Relaxed point defects in SrNb2Se4 (P212121)

Each is one defect in a periodic cell, named by the atoms that it adds and removes. Nearby atoms may have rearranged, and its site needn't be the most stable one. Unless it was free, the lattice is the bulk crystal's, which may come from another functional.

One interstitial Se atom (Nb32Se65Sr16, charge +2), loosely relaxed in r2SCAN:
113
Lattice="0 0 -14.1477 12.2747 0 -7.0739 0 -15.5415 0" pbc="T T T"
Nb 11.747 -3.882 -20.351
Sr 8.844 -15.527 -18.57
Se 10.804 -13.28 -18.608
Se 10.752 -9.979 -18.58
Se 10.755 -5.53 -18.568
Nb 8.709 -3.886 -18.584
Se 10.796 -2.242 -18.57
Nb 9.682 -11.669 -16.883
Se 7.632 -13.312 -16.815
Se 7.707 -10.013 -16.795
Sr 5.764 -7.769 -16.796
Sr 11.881 -7.752 -16.8
Se 7.735 -5.536 -16.814
Nb 5.646 -3.899 -16.789
Nb 11.783 -3.884 -16.793
Se 7.695 -2.248 -16.815
Se 10.556 -13.414 -15.204
Se 10.659 -10 -15.11
Sr 6.478 -0.087 -15.102
Se 4.552 -13.299 -15.012
Nb 6.614 -11.657 -15.019
Se 4.588 -9.999 -15.027
Se 4.599 -5.558 -15.042
Se 10.746 -5.536 -15.03
Nb 2.539 -3.919 -15.027
Nb 8.691 -3.9 -15.029
Se 4.527 -2.267 -15.04
Se 10.681 -2.24 -15.047
Se 1.524 -13.3 -13.259
Se 11.732 -11.92 -13.273
Nb 9.325 -11.668 -13.252
Nb 3.562 -11.642 -13.254
Se 1.488 -9.998 -13.271
Se 7.478 -9.9 -13.272
Sr 3.443 -7.722 -13.261
Sr 9.596 -7.74 -13.259
Se 1.463 -5.54 -13.259
Se 7.622 -5.535 -13.268
Nb 5.617 -3.894 -13.28
Nb 11.755 -3.86 -13.274
Se 1.53 -2.25 -13.273
Se 7.658 -2.239 -13.282
Se 7.481 -13.407 -13.249
Sr 2.752 -0.04 -11.595
Se 4.641 -13.277 -11.493
Nb 0.551 -11.631 -11.487
Nb 6.637 -11.636 -11.503
Se 4.599 -9.985 -11.498
Se 4.62 -5.546 -11.498
Se 10.752 -5.529 -11.508
Nb 2.574 -3.893 -11.511
Nb 8.704 -3.883 -11.512
Se 4.674 -2.267 -11.494
Se 10.786 -2.236 -11.486
Sr 8.759 -0.042 -11.515
Se 10.681 -9.994 -11.419
Se 10.738 -13.381 -11.253
Se 1.605 -13.413 -9.849
Nb 3.569 -11.65 -9.756
Se 1.665 -9.888 -9.832
Se 7.649 -13.314 -9.717
Se 7.711 -10.005 -9.715
Sr 5.755 -7.768 -9.725
Sr 11.881 -7.762 -9.723
Se 1.589 -5.526 -9.733
Se 7.728 -5.54 -9.744
Nb 5.643 -3.903 -9.716
Nb 11.769 -3.896 -9.721
Se 1.563 -2.235 -9.749
Se 7.677 -2.249 -9.725
Nb 9.685 -11.662 -9.644
Nb 0.675 -11.66 -8.283
Se 4.588 -13.287 -7.984
Nb 6.64 -11.646 -7.975
Se 4.601 -9.994 -7.962
Se 4.596 -5.544 -7.964
Se 10.729 -5.55 -7.964
Nb 2.547 -3.889 -7.95
Se 10.662 -2.262 -7.972
Se 4.548 -2.247 -7.973
Sr 0.411 -0.074 -7.986
Se 10.697 -13.29 -7.897
Se 10.742 -9.989 -7.935
Nb 8.673 -3.909 -7.949
Sr 6.52 -0.048 -7.941
Se 1.755 -13.398 -6.233
Se 7.662 -13.293 -6.188
Nb 3.668 -11.661 -6.181
Nb 9.709 -11.627 -6.177
Se 1.579 -10.038 -6.187
Se 7.619 -9.994 -6.195
Sr 3.46 -7.7 -6.18
Sr 9.576 -7.714 -6.179
Se 1.473 -5.517 -6.187
Se 7.602 -5.532 -6.184
Nb 5.617 -3.876 -6.203
Se 1.541 -2.219 -6.183
Se 7.672 -2.229 -6.188
Se 4.683 -13.302 -4.402
Nb 6.649 -11.632 -4.413
Se 4.609 -9.982 -4.41
Se 4.622 -5.533 -4.42
Nb 2.573 -3.88 -4.429
Se 4.671 -2.251 -4.412
Sr 2.726 -0.037 -4.363
Nb 0.696 -11.676 -4.122
Se 1.582 -5.538 -2.675
Nb 3.587 -11.66 -2.637
Se 1.538 -2.25 -2.646
Se 1.63 -13.41 -2.516
Se 1.659 -9.92 -2.54
Nb 0.528 -11.653 -0.886
Sr 0.331 -0.076 -0.85

One interstitial Se atom (Nb32Se65Sr16, charge -2), relaxed in r2SCAN:
113
Lattice="0 0 -14.1477 12.2747 0 -7.0739 0 -15.5415 0" pbc="T T T"
Nb 11.752 -3.888 -20.344
Sr 8.844 -15.5 -18.565
Se 10.803 -13.303 -18.61
Nb 8.724 -3.88 -18.568
Se 10.793 -2.222 -18.586
Se 10.754 -9.974 -18.516
Se 10.779 -5.542 -18.516
Sr 5.749 -7.791 -16.896
Se 7.642 -13.334 -16.819
Nb 9.704 -11.724 -16.829
Se 7.727 -10.021 -16.785
Se 7.721 -5.508 -16.781
Nb 5.634 -3.866 -16.798
Nb 11.765 -3.819 -16.779
Se 7.668 -2.201 -16.838
Sr 11.947 -7.756 -16.418
Nb 6.61 -11.679 -15.056
Se 4.577 -9.999 -15.061
Se 10.634 -2.119 -15.077
Sr 6.492 -0.022 -15.081
Se 10.637 -13.402 -15.048
Se 4.527 -13.309 -15.015
Se 10.692 -10.144 -15.034
Se 4.602 -5.544 -15.045
Se 10.697 -5.381 -14.981
Nb 2.547 -3.877 -15.017
Nb 8.653 -3.8 -15.028
Se 4.536 -2.228 -15.035
Se 1.517 -13.299 -13.267
Se 7.594 -13.344 -13.276
Nb 9.673 -11.745 -13.261
Nb 3.555 -11.635 -13.261
Se 7.611 -10.058 -13.278
Se 1.468 -9.997 -13.275
Sr 9.529 -7.774 -13.263
Sr 3.452 -7.743 -13.262
Se 1.488 -5.526 -13.255
Se 7.632 -5.453 -13.255
Nb 5.602 -3.855 -13.27
Nb 11.743 -3.689 -13.273
Se 1.523 -2.22 -13.261
Se 7.617 -2.158 -13.262
Sr 2.709 -15.512 -11.546
Sr 8.734 -15.494 -11.501
Se 10.764 -13.391 -11.484
Se 4.641 -13.293 -11.518
Nb 6.637 -11.66 -11.486
Nb 0.515 -11.647 -11.49
Se 10.709 -10.127 -11.504
Se 4.595 -9.984 -11.476
Se 4.619 -5.537 -11.483
Se 10.72 -5.372 -11.547
Nb 2.575 -3.861 -11.504
Nb 8.685 -3.783 -11.493
Se 4.656 -2.226 -11.481
Se 10.77 -2.108 -11.45
Sr 11.972 -7.754 -10.145
Se 1.539 -13.36 -9.769
Se 7.727 -5.511 -9.76
Se 1.552 -2.171 -9.772
Se 7.635 -13.336 -9.715
Nb 3.581 -11.69 -9.734
Nb 9.699 -11.721 -9.73
Se 1.56 -10.059 -9.676
Se 7.722 -10.022 -9.73
Se 1.582 -5.461 -9.692
Nb 5.64 -3.873 -9.706
Nb 11.768 -3.818 -9.723
Se 7.672 -2.202 -9.69
Sr 5.752 -7.79 -9.635
Se 4.582 -13.369 -8.003
Nb 0.476 -11.785 -7.977
Nb 6.629 -11.663 -7.969
Se 10.737 -9.987 -8.019
Se 10.766 -5.552 -8.015
Nb 2.578 -3.76 -7.961
Se 4.601 -2.182 -7.971
Sr 0.395 -0.03 -8
Se 10.675 -13.307 -7.926
Se 4.553 -10.038 -7.925
Se 4.571 -5.512 -7.928
Nb 8.697 -3.9 -7.95
Se 10.676 -2.234 -7.938
Sr 6.579 -0.012 -7.901
Se 0.103 -7.808 -6.251
Se 1.53 -13.444 -6.192
Se 7.683 -13.281 -6.184
Nb 3.623 -11.809 -6.183
Nb 9.722 -11.617 -6.185
Se 1.565 -10.298 -6.194
Se 7.63 -9.981 -6.202
Sr 3.083 -7.751 -6.208
Sr 9.686 -7.737 -6.195
Se 7.631 -5.536 -6.179
Se 1.53 -5.224 -6.168
Nb 5.637 -3.842 -6.195
Se 7.709 -2.226 -6.18
Se 1.574 -2.066 -6.18
Se 4.564 -10.021 -4.463
Sr 2.711 -15.487 -4.365
Se 4.718 -13.359 -4.388
Nb 0.506 -11.767 -4.408
Nb 6.655 -11.637 -4.418
Se 4.583 -5.497 -4.449
Nb 2.611 -3.732 -4.404
Se 4.718 -2.164 -4.413
Nb 3.582 -11.695 -2.676
Se 1.562 -10.06 -2.684
Se 1.586 -5.455 -2.699
Se 1.533 -13.36 -2.605
Se 1.548 -2.164 -2.607
Nb 0.484 -11.667 -0.894
Sr 0.342 -0.017 -0.853

One interstitial Se atom (Nb32Se65Sr16, charge -4), loosely relaxed in r2SCAN:
113
Lattice="0 0 -14.1477 12.2747 0 -7.0739 0 -15.5415 0" pbc="T T T"
Nb 11.769 -3.873 -20.336
Se 10.786 -5.543 -18.55
Nb 8.731 -3.887 -18.579
Sr 8.857 -15.465 -18.451
Se 10.776 -13.235 -18.539
Se 10.809 -2.243 -18.545
Se 10.707 -9.986 -18.427
Se 7.466 -13.152 -16.867
Se 7.77 -9.933 -16.767
Se 7.746 -5.553 -16.814
Nb 5.651 -3.914 -16.789
Nb 11.812 -3.908 -16.775
Se 7.686 -2.276 -16.8
Nb 9.652 -11.756 -16.708
Sr 5.78 -7.801 -16.739
Sr 11.887 -7.811 -16.728
Se 9.689 -14.826 -15.649
Sr 6.614 -15.482 -15.103
Se 4.544 -13.224 -14.997
Nb 6.565 -11.517 -14.984
Se 10.729 -10.058 -14.977
Se 4.483 -9.906 -15.015
Se 4.612 -5.551 -15.017
Se 10.759 -5.583 -15.012
Nb 2.571 -3.887 -15.021
Nb 8.704 -3.918 -15.014
Se 10.751 -2.335 -14.984
Se 4.589 -2.231 -15.046
Se 11.129 -12.947 -13.651
Se 7.309 -9.625 -13.257
Se 1.494 -5.507 -13.254
Se 7.635 -5.542 -13.258
Nb 5.64 -3.873 -13.271
Se 1.53 -2.187 -13.292
Se 7.682 -2.23 -13.273
Se 1.493 -13.285 -13.227
Se 7.452 -13.228 -13.241
Nb 3.509 -11.588 -13.23
Nb 9.234 -11.397 -13.215
Se 1.427 -9.954 -13.233
Sr 9.605 -7.797 -13.23
Sr 3.438 -7.72 -13.205
Nb 11.791 -3.929 -13.234
Sr 9.448 -15.3 -12.584
Sr 2.703 -15.489 -11.528
Se 4.633 -13.225 -11.48
Nb 6.614 -11.514 -11.547
Se 10.785 -10.125 -11.496
Se 10.764 -5.577 -11.472
Se 4.632 -5.517 -11.482
Nb 2.578 -3.852 -11.504
Nb 8.727 -3.893 -11.515
Se 10.804 -2.274 -11.476
Se 4.673 -2.219 -11.493
Nb 0.525 -11.608 -11.419
Se 4.511 -9.939 -11.444
Se 11.145 -13.938 -10.701
Se 7.695 -13.278 -9.806
Se 7.832 -9.976 -9.752
Sr 5.839 -7.821 -9.763
Se 7.739 -2.225 -9.77
Se 1.552 -13.332 -9.721
Nb 9.812 -11.741 -9.677
Nb 3.555 -11.633 -9.697
Se 1.611 -9.927 -9.685
Sr 11.862 -7.843 -9.723
Se 1.62 -5.53 -9.734
Se 7.744 -5.531 -9.74
Nb 5.68 -3.866 -9.718
Nb 11.793 -3.911 -9.706
Se 1.557 -2.208 -9.71
Sr 6.669 -15.505 -8.076
Sr 0.236 -15.404 -8.003
Se 4.649 -13.254 -7.962
Nb 6.687 -11.601 -8.001
Se 4.631 -9.946 -7.977
Se 4.643 -5.534 -7.975
Nb 2.585 -3.878 -7.952
Nb 8.697 -3.889 -7.956
Se 10.7 -2.259 -7.958
Se 4.603 -2.209 -7.96
Nb 0.664 -11.647 -7.95
Se 10.722 -9.979 -7.926
Se 10.749 -5.558 -7.944
Se 10.646 -13.236 -7.745
Se 1.812 -13.373 -6.222
Se 7.642 -13.228 -6.163
Nb 3.668 -11.594 -6.179
Se 7.616 -9.889 -6.233
Sr 3.465 -7.741 -6.235
Se 1.524 -5.537 -6.193
Se 7.644 -5.531 -6.189
Nb 5.649 -3.869 -6.196
Se 1.535 -2.212 -6.194
Se 7.697 -2.2 -6.187
Nb 9.677 -11.557 -6.095
Se 1.525 -10.029 -6.12
Sr 9.645 -7.745 -6.129
Sr 2.715 -15.515 -4.386
Se 4.69 -13.225 -4.406
Nb 0.565 -11.848 -4.437
Nb 6.61 -11.493 -4.445
Se 4.575 -9.866 -4.415
Se 4.636 -5.551 -4.431
Nb 2.588 -3.887 -4.43
Se 4.673 -2.245 -4.406
Nb 3.615 -11.583 -2.653
Se 1.519 -10.068 -2.701
Se 1.602 -5.552 -2.651
Se 1.558 -2.242 -2.652
Se 1.696 -13.279 -2.567
Sr 0.24 -15.469 -1.063
Nb 0.484 -11.642 -0.84

One interstitial Se atom (Nb32Se65Sr16, charge +1, atomic moments summing to 0.7 μB), relaxed in r2SCAN:
113
Lattice="0 0 -14.1477 12.2747 0 -7.0739 0 -15.5415 0" pbc="T T T"
Nb 11.747 -3.881 -20.352
Sr 8.85 -15.521 -18.559
Se 10.801 -13.275 -18.617
Se 10.754 -9.971 -18.582
Se 10.757 -5.532 -18.568
Nb 8.712 -3.884 -18.584
Se 10.798 -2.239 -18.569
Nb 9.671 -11.665 -16.899
Se 7.624 -13.308 -16.824
Se 7.701 -10.005 -16.793
Sr 5.76 -7.768 -16.794
Sr 11.877 -7.76 -16.795
Se 7.736 -5.538 -16.815
Nb 5.648 -3.899 -16.788
Nb 11.783 -3.886 -16.791
Se 7.697 -2.246 -16.813
Se 10.541 -13.431 -15.245
Se 10.651 -10.011 -15.123
Sr 6.484 -0.081 -15.1
Se 4.551 -13.302 -15.013
Nb 6.612 -11.658 -15.018
Se 4.589 -9.998 -15.026
Se 4.598 -5.559 -15.041
Se 10.745 -5.544 -15.03
Nb 2.539 -3.917 -15.028
Nb 8.692 -3.903 -15.028
Se 4.53 -2.263 -15.04
Se 10.686 -2.241 -15.041
Se 1.523 -13.303 -13.26
Se 11.733 -11.956 -13.273
Nb 9.334 -11.681 -13.253
Nb 3.562 -11.643 -13.255
Se 1.49 -9.998 -13.272
Se 7.485 -9.907 -13.272
Sr 9.606 -7.759 -13.259
Sr 3.443 -7.726 -13.261
Se 1.464 -5.54 -13.259
Se 7.625 -5.542 -13.267
Nb 5.621 -3.894 -13.282
Nb 11.756 -3.87 -13.273
Se 1.529 -2.245 -13.276
Se 7.662 -2.237 -13.282
Se 7.482 -13.411 -13.248
Sr 2.749 -0.037 -11.592
Se 4.641 -13.282 -11.494
Nb 0.552 -11.63 -11.49
Nb 6.636 -11.638 -11.503
Se 4.6 -9.984 -11.499
Se 4.618 -5.545 -11.5
Se 10.751 -5.536 -11.507
Nb 2.573 -3.89 -11.511
Nb 8.705 -3.885 -11.512
Se 4.674 -2.263 -11.497
Se 10.788 -2.239 -11.491
Sr 8.772 -0.035 -11.508
Se 10.672 -10.001 -11.402
Se 10.724 -13.388 -11.216
Se 1.605 -13.411 -9.85
Nb 3.572 -11.65 -9.757
Se 1.662 -9.892 -9.829
Se 7.647 -13.311 -9.712
Se 7.704 -9.996 -9.715
Sr 5.751 -7.766 -9.729
Sr 11.875 -7.769 -9.725
Se 1.589 -5.529 -9.735
Se 7.728 -5.54 -9.742
Nb 5.642 -3.902 -9.717
Nb 11.769 -3.898 -9.722
Se 1.559 -2.232 -9.744
Se 7.678 -2.246 -9.726
Nb 9.677 -11.652 -9.624
Nb 0.668 -11.666 -8.279
Se 4.594 -13.283 -7.984
Nb 6.64 -11.639 -7.973
Se 4.604 -9.985 -7.969
Se 10.729 -5.551 -7.964
Se 4.597 -5.543 -7.962
Nb 2.547 -3.891 -7.951
Se 10.664 -2.258 -7.973
Se 4.548 -2.243 -7.974
Sr 0.402 -0.049 -7.981
Se 10.691 -13.284 -7.889
Se 10.746 -9.978 -7.924
Nb 8.675 -3.906 -7.948
Sr 6.522 -0.042 -7.939
Se 1.786 -13.419 -6.237
Se 7.661 -13.289 -6.185
Nb 3.68 -11.651 -6.184
Nb 9.705 -11.619 -6.175
Se 1.596 -10.05 -6.191
Se 7.615 -9.982 -6.193
Sr 3.462 -7.713 -6.182
Sr 9.576 -7.713 -6.177
Se 1.476 -5.524 -6.188
Se 7.603 -5.531 -6.184
Nb 5.619 -3.873 -6.203
Se 1.535 -2.22 -6.184
Se 7.675 -2.223 -6.186
Se 4.683 -13.298 -4.406
Nb 6.645 -11.624 -4.412
Se 4.61 -9.973 -4.406
Se 4.621 -5.532 -4.422
Nb 2.571 -3.882 -4.43
Se 4.67 -2.25 -4.411
Sr 2.725 -0.033 -4.373
Nb 0.692 -11.679 -4.127
Se 1.582 -5.541 -2.674
Nb 3.588 -11.659 -2.638
Se 1.536 -2.248 -2.646
Se 1.63 -13.408 -2.519
Se 1.656 -9.921 -2.544
Nb 0.527 -11.653 -0.885
Sr 0.328 -0.066 -0.858

One interstitial Se atom (Nb32Se65Sr16, charge -1, atomic moments summing to 0.8 μB), relaxed in r2SCAN:
113
Lattice="0 0 -14.1477 12.2747 0 -7.0739 0 -15.5415 0" pbc="T T T"
Nb 11.746 -3.887 -20.346
Sr 8.839 -15.502 -18.567
Se 10.8 -13.296 -18.604
Nb 8.715 -3.882 -18.572
Se 10.785 -2.227 -18.587
Se 10.759 -9.974 -18.524
Se 10.771 -5.539 -18.524
Sr 5.752 -7.789 -16.867
Se 7.648 -13.324 -16.815
Nb 9.709 -11.708 -16.825
Se 7.728 -10.016 -16.786
Se 7.716 -5.512 -16.788
Nb 5.63 -3.871 -16.799
Nb 11.762 -3.827 -16.784
Se 7.665 -2.209 -16.836
Sr 11.945 -7.761 -16.486
Nb 6.617 -11.669 -15.052
Se 4.581 -9.997 -15.053
Se 10.63 -2.134 -15.078
Sr 6.496 -0.024 -15.077
Se 10.638 -13.391 -15.047
Se 4.536 -13.303 -15.016
Se 10.706 -10.124 -15.028
Se 4.595 -5.543 -15.046
Se 10.7 -5.405 -14.99
Nb 2.54 -3.879 -15.02
Nb 8.652 -3.819 -15.029
Se 4.534 -2.231 -15.038
Se 1.52 -13.299 -13.267
Se 7.603 -13.333 -13.275
Nb 9.681 -11.733 -13.258
Nb 3.559 -11.636 -13.259
Se 1.473 -10 -13.273
Se 7.621 -10.043 -13.276
Sr 9.564 -7.765 -13.256
Sr 3.449 -7.741 -13.261
Se 1.481 -5.525 -13.259
Se 7.628 -5.471 -13.258
Nb 5.6 -3.862 -13.273
Nb 11.729 -3.706 -13.274
Se 1.517 -2.221 -13.265
Se 7.619 -2.173 -13.264
Sr 2.711 -15.513 -11.548
Sr 8.734 -15.499 -11.504
Se 10.762 -13.385 -11.481
Se 4.648 -13.291 -11.514
Nb 6.645 -11.653 -11.488
Nb 0.52 -11.647 -11.489
Se 10.725 -10.113 -11.503
Se 4.599 -9.984 -11.48
Se 4.613 -5.535 -11.486
Se 10.723 -5.395 -11.542
Nb 2.568 -3.863 -11.509
Nb 8.684 -3.801 -11.497
Se 4.653 -2.231 -11.486
Se 10.762 -2.126 -11.451
Sr 11.95 -7.76 -10.038
Se 1.545 -13.357 -9.768
Se 7.721 -5.514 -9.759
Se 1.543 -2.175 -9.777
Se 7.642 -13.326 -9.714
Nb 3.582 -11.683 -9.736
Nb 9.704 -11.707 -9.729
Se 1.565 -10.055 -9.683
Se 7.725 -10.018 -9.728
Sr 5.753 -7.789 -9.656
Se 1.577 -5.466 -9.705
Nb 5.635 -3.877 -9.709
Nb 11.763 -3.829 -9.722
Se 7.668 -2.209 -9.698
Se 4.579 -13.347 -7.99
Nb 0.473 -11.779 -7.985
Nb 6.632 -11.656 -7.967
Se 10.739 -9.986 -8.007
Se 10.755 -5.552 -8.006
Nb 8.688 -3.901 -7.951
Nb 2.566 -3.773 -7.973
Se 4.59 -2.192 -7.972
Sr 0.389 -0.032 -7.998
Se 10.677 -13.3 -7.927
Se 4.559 -10.028 -7.932
Se 4.567 -5.515 -7.938
Se 10.669 -2.238 -7.942
Sr 6.567 -0.013 -7.912
Se 1.531 -13.428 -6.194
Se 7.681 -13.28 -6.185
Nb 3.615 -11.769 -6.181
Nb 9.719 -11.616 -6.183
Se 1.516 -10.281 -6.197
Se 7.629 -9.98 -6.2
Se 0.238 -7.793 -6.214
Sr 3.182 -7.747 -6.192
Sr 9.669 -7.733 -6.186
Se 7.622 -5.537 -6.181
Se 1.513 -5.236 -6.181
Nb 5.627 -3.85 -6.198
Se 7.695 -2.228 -6.183
Se 1.56 -2.083 -6.184
Se 4.572 -10.012 -4.451
Sr 2.707 -15.492 -4.374
Se 4.707 -13.341 -4.396
Nb 0.503 -11.765 -4.401
Nb 6.657 -11.632 -4.419
Se 4.582 -5.502 -4.443
Nb 2.595 -3.755 -4.403
Se 4.703 -2.18 -4.415
Nb 3.584 -11.686 -2.67
Se 1.566 -10.056 -2.681
Se 1.579 -5.465 -2.694
Se 1.542 -13.356 -2.604
Se 1.54 -2.173 -2.614
Nb 0.49 -11.664 -0.895
Sr 0.338 -0.019 -0.858

One interstitial Se atom (Nb32Se65Sr16, charge -3, atomic moments summing to 0.8 μB), loosely relaxed in r2SCAN:
113
Lattice="0 0 -14.1477 12.2747 0 -7.0739 0 -15.5415 0" pbc="T T T"
Nb 11.769 -3.873 -20.335
Nb 8.73 -3.888 -18.578
Sr 8.856 -15.476 -18.454
Se 10.771 -13.235 -18.542
Se 10.786 -5.54 -18.549
Se 10.81 -2.245 -18.543
Se 10.71 -9.981 -18.438
Se 7.471 -13.151 -16.869
Se 7.764 -9.93 -16.773
Se 7.746 -5.553 -16.814
Nb 5.653 -3.914 -16.788
Nb 11.81 -3.908 -16.771
Se 7.688 -2.279 -16.797
Nb 9.646 -11.742 -16.725
Sr 5.771 -7.791 -16.748
Sr 11.906 -7.796 -16.745
Se 9.691 -14.837 -15.652
Sr 6.617 -15.484 -15.111
Se 4.545 -13.226 -15.001
Nb 6.549 -11.506 -15.018
Se 10.749 -10.044 -15.011
Se 4.474 -9.902 -15.019
Se 10.76 -5.587 -15.012
Se 4.61 -5.549 -15.018
Nb 2.57 -3.887 -15.021
Nb 8.705 -3.922 -15.014
Se 10.749 -2.336 -14.978
Se 4.589 -2.231 -15.044
Se 11.148 -12.985 -13.674
Nb 9.26 -11.382 -13.284
Se 1.493 -5.506 -13.254
Se 7.633 -5.545 -13.256
Nb 5.636 -3.875 -13.27
Se 1.529 -2.188 -13.293
Se 7.677 -2.234 -13.274
Se 1.498 -13.288 -13.229
Se 7.457 -13.198 -13.245
Nb 3.516 -11.59 -13.23
Se 1.436 -9.954 -13.233
Se 7.302 -9.65 -13.243
Sr 9.611 -7.795 -13.226
Sr 3.439 -7.709 -13.21
Nb 11.79 -3.932 -13.233
Sr 9.464 -15.336 -12.6
Sr 2.699 -15.498 -11.529
Se 4.631 -13.235 -11.48
Nb 6.595 -11.519 -11.49
Se 10.778 -10.147 -11.492
Se 10.764 -5.578 -11.469
Se 4.631 -5.515 -11.48
Nb 2.58 -3.851 -11.506
Nb 8.727 -3.895 -11.512
Se 10.807 -2.279 -11.47
Se 4.675 -2.219 -11.493
Nb 0.519 -11.61 -11.431
Se 4.508 -9.935 -11.444
Se 11.107 -13.892 -10.712
Se 7.693 -13.264 -9.79
Sr 5.828 -7.806 -9.759
Se 7.74 -2.225 -9.769
Se 1.555 -13.319 -9.722
Nb 3.573 -11.632 -9.704
Se 7.82 -9.972 -9.732
Se 1.61 -9.945 -9.69
Sr 11.869 -7.837 -9.727
Se 1.624 -5.524 -9.733
Se 7.743 -5.529 -9.737
Nb 5.679 -3.864 -9.716
Nb 11.796 -3.913 -9.702
Se 1.559 -2.211 -9.711
Nb 9.785 -11.726 -9.648
Sr 6.662 -15.517 -8.067
Sr 0.249 -15.426 -8.02
Se 4.647 -13.256 -7.961
Nb 6.684 -11.597 -7.994
Se 4.628 -9.944 -7.975
Se 4.641 -5.531 -7.972
Nb 8.695 -3.889 -7.955
Se 10.699 -2.261 -7.956
Se 4.601 -2.208 -7.959
Nb 0.67 -11.647 -7.935
Se 10.729 -9.972 -7.915
Se 10.748 -5.559 -7.944
Nb 2.585 -3.877 -7.947
Se 10.65 -13.232 -7.74
Se 1.82 -13.375 -6.22
Se 7.641 -13.226 -6.159
Nb 3.671 -11.595 -6.177
Se 7.614 -9.887 -6.227
Sr 3.467 -7.735 -6.227
Se 1.523 -5.538 -6.19
Se 7.64 -5.528 -6.189
Nb 5.647 -3.867 -6.196
Se 1.532 -2.213 -6.191
Se 7.697 -2.201 -6.185
Nb 9.675 -11.554 -6.095
Se 1.526 -10.032 -6.113
Sr 9.635 -7.733 -6.126
Sr 2.725 -15.524 -4.384
Se 4.691 -13.224 -4.403
Nb 0.576 -11.857 -4.431
Nb 6.612 -11.492 -4.439
Se 4.573 -9.87 -4.41
Se 4.636 -5.548 -4.43
Nb 2.588 -3.886 -4.428
Se 4.676 -2.246 -4.404
Se 1.518 -10.071 -2.698
Se 1.604 -5.552 -2.651
Se 1.559 -2.243 -2.651
Se 1.691 -13.286 -2.562
Nb 3.61 -11.588 -2.649
Sr 0.238 -15.476 -1.066
Nb 0.489 -11.64 -0.838

Sr in place of one Nb atom (Nb31Se64Sr17, charge +1), relaxed in r2SCAN:
112
Lattice="0 0 -14.1477 12.2747 0 -7.0739 0 -15.5415 0" pbc="T T T"
Nb 11.754 -3.873 -20.35
Se 10.596 -13.292 -18.566
Se 10.756 -5.539 -18.581
Nb 8.709 -3.886 -18.585
Se 10.785 -2.236 -18.57
Sr 8.752 -0.02 -18.569
Se 10.486 -9.895 -18.539
Se 7.628 -13.333 -16.779
Se 7.666 -10.009 -16.755
Sr 11.912 -7.812 -16.828
Sr 5.758 -7.743 -16.848
Se 7.736 -5.538 -16.816
Nb 5.645 -3.901 -16.799
Nb 11.771 -3.893 -16.801
Se 7.687 -2.255 -16.798
Nb 9.621 -11.66 -16.75
Se 4.61 -13.336 -15.089
Se 4.656 -9.973 -15.091
Se 4.547 -2.247 -15.053
Se 10.707 -13.293 -15.02
Nb 6.632 -11.668 -15.032
Se 10.738 -10.008 -15.014
Se 10.744 -5.56 -15.046
Se 4.608 -5.54 -15.045
Nb 2.549 -3.898 -15.027
Nb 8.691 -3.911 -15.022
Se 10.681 -2.254 -15.046
Sr 6.542 -0.074 -15.005
Se 1.633 -9.934 -13.557
Se 1.671 -13.383 -13.477
Nb 3.698 -11.648 -13.392
Nb 9.718 -11.656 -13.254
Sr 3.499 -7.699 -13.272
Sr 9.585 -7.735 -13.257
Se 1.481 -5.524 -13.26
Se 7.608 -5.536 -13.26
Nb 5.615 -3.87 -13.275
Nb 11.75 -3.885 -13.28
Se 1.53 -2.222 -13.273
Se 7.682 -2.24 -13.258
Se 7.66 -13.309 -13.241
Se 7.628 -10.02 -13.248
Sr 2.643 -15.494 -11.503
Sr 8.839 -15.538 -11.505
Se 4.631 -13.259 -11.489
Se 10.787 -13.304 -11.481
Sr 0.57 -11.568 -11.487
Nb 6.651 -11.644 -11.462
Se 4.578 -10.013 -11.497
Se 10.741 -10.002 -11.477
Se 4.617 -5.519 -11.494
Se 10.763 -5.55 -11.496
Nb 2.567 -3.87 -11.509
Nb 8.716 -3.896 -11.507
Se 4.649 -2.221 -11.496
Se 10.798 -2.25 -11.495
Se 7.691 -13.327 -9.72
Nb 9.738 -11.669 -9.709
Se 7.747 -10.008 -9.711
Sr 5.752 -7.791 -9.741
Sr 11.905 -7.791 -9.695
Se 1.582 -5.527 -9.748
Se 7.718 -5.54 -9.741
Nb 5.638 -3.883 -9.724
Nb 11.783 -3.897 -9.723
Se 1.536 -2.233 -9.735
Se 7.695 -2.247 -9.743
Nb 3.678 -11.643 -9.592
Se 1.683 -13.365 -9.527
Se 1.741 -9.896 -9.445
Nb 6.662 -11.663 -7.951
Se 4.596 -5.545 -7.98
Se 10.744 -5.546 -7.966
Nb 2.541 -3.899 -7.961
Nb 8.684 -3.906 -7.958
Se 10.679 -2.254 -7.976
Se 4.534 -2.242 -7.976
Sr 6.529 -0.074 -7.996
Se 4.617 -13.319 -7.882
Se 10.729 -13.258 -7.891
Nb 0.532 -11.653 -7.851
Se 4.681 -9.984 -7.881
Se 10.764 -10.042 -7.912
Sr 0.38 -0.043 -7.937
Se 7.601 -13.34 -6.187
Nb 3.588 -11.653 -6.159
Nb 9.545 -11.635 -6.155
Se 7.549 -9.965 -6.198
Sr 3.428 -7.727 -6.219
Sr 9.551 -7.71 -6.215
Se 1.472 -5.529 -6.195
Se 7.601 -5.526 -6.193
Nb 5.61 -3.878 -6.217
Se 1.529 -2.237 -6.194
Se 7.666 -2.239 -6.202
Se 1.542 -13.325 -6.135
Se 1.498 -10.011 -6.111
Sr 2.739 -0.029 -4.455
Se 4.668 -13.305 -4.422
Nb 0.528 -11.664 -4.394
Nb 6.653 -11.643 -4.411
Se 4.61 -9.988 -4.419
Se 4.613 -5.537 -4.443
Nb 2.572 -3.888 -4.438
Se 4.67 -2.256 -4.423
Se 1.577 -13.37 -2.726
Nb 3.6 -11.669 -2.669
Se 1.63 -9.988 -2.743
Se 1.593 -5.538 -2.666
Se 1.555 -2.245 -2.668
Nb 0.596 -11.667 -1.068
Sr 0.375 -0.055 -0.926
